Relaxed structures: In0.3125Ga0.6875P/In0.3125Al0.6875As0.5P0.5 on GaAs(001)

Each layer is strained to the substrate's lattice, and an alloy is one quasirandom cell.

A superlattice of the two layers (Al15As12Ga15In18P36), relaxed in r2SCAN:
96
Lattice="7.9917 0 0 0 7.9917 0 0 0 33.7079" pbc="T T T"
In 0.046 4.063 0.735
In 0.065 7.904 0.731
Ga 3.943 4.047 0.832
In 3.942 7.943 0.768
P 5.917 4.119 2.12
P 6.01 7.87 2.18
P 2.065 4.005 2.279
P 1.991 7.983 2.353
In 5.993 2.012 3.527
Ga 2.004 2.01 3.616
Ga 2.009 5.981 3.621
Ga 5.983 5.981 3.555
P 4.024 5.99 4.896
P 7.965 5.977 4.884
P 0.076 2.005 4.978
P 3.924 1.996 4.98
Ga 4.004 4.021 6.227
Ga 7.985 4.021 6.233
Ga 4.003 7.961 6.228
Ga 7.985 7.957 6.235
P 2.001 4.096 7.488
P 2.011 7.888 7.505
P 5.979 0.003 7.569
P 5.992 3.992 7.55
In 2.015 2.007 8.895
Ga 5.978 2.012 8.891
Ga 2.012 5.981 8.873
Ga 5.982 5.98 8.872
P 0.009 5.997 10.135
P 7.888 1.991 10.248
P 3.989 5.916 10.205
P 4.099 2.089 10.322
Ga 4.005 4.04 11.655
In 7.99 4.03 11.701
In 4.011 7.962 11.702
In 7.986 7.954 11.717
P 2.119 4 13.095
P 5.877 4.105 13.077
P 2.009 0.01 13.228
P 5.992 7.892 13.233
Ga 2.047 2.041 14.477
Ga 5.953 5.947 14.524
Ga 2.037 5.965 14.458
In 5.95 2.051 14.551
P 0.022 5.874 15.731
P 0.136 2.12 15.847
P 3.97 5.985 15.857
P 3.86 2.011 15.989
Al 0.092 4.036 17.201
Al 3.911 4.044 17.229
In 0.049 7.957 17.174
Al 3.947 7.95 17.206
As 6.006 4.016 18.488
P 5.894 7.982 18.5
P 1.992 4.136 18.628
P 2.101 7.872 18.653
In 2.032 2.006 20.013
In 5.952 1.955 20.048
Al 1.992 6.012 20.089
In 5.995 6.048 20.099
P 0.105 6.116 21.5
As 0.009 1.886 21.592
As 3.892 6.001 21.628
As 3.98 1.993 21.711
Al 3.985 4.015 23.031
In 0.015 4.065 22.972
Al 0.064 7.925 23.014
Al 3.941 7.973 23.078
P 1.982 7.971 24.429
As 6.016 7.965 24.411
As 2.088 4.006 24.513
As 5.907 4.016 24.492
Al 1.976 1.934 25.789
Al 6.014 1.982 25.834
Al 2.019 6.05 25.831
Al 5.971 6.007 25.876
P 0.024 2.059 27.117
P 0.016 5.931 27.096
As 3.969 1.954 27.218
P 3.978 6.036 27.19
Al 0.067 4.01 28.463
Al 3.929 4.058 28.504
Al 3.978 7.926 28.617
In 0.01 7.978 28.59
As 6.004 4.014 29.779
P 1.986 4.102 29.869
P 2.1 7.888 30.033
P 5.885 7.971 29.967
In 2.042 2.047 31.367
In 5.936 2.019 31.417
Al 1.981 5.948 31.374
In 6.001 5.969 31.477
P 0.135 5.983 32.814
As 0.01 1.989 32.931
As 3.853 5.869 32.933
As 3.972 2.117 33.084
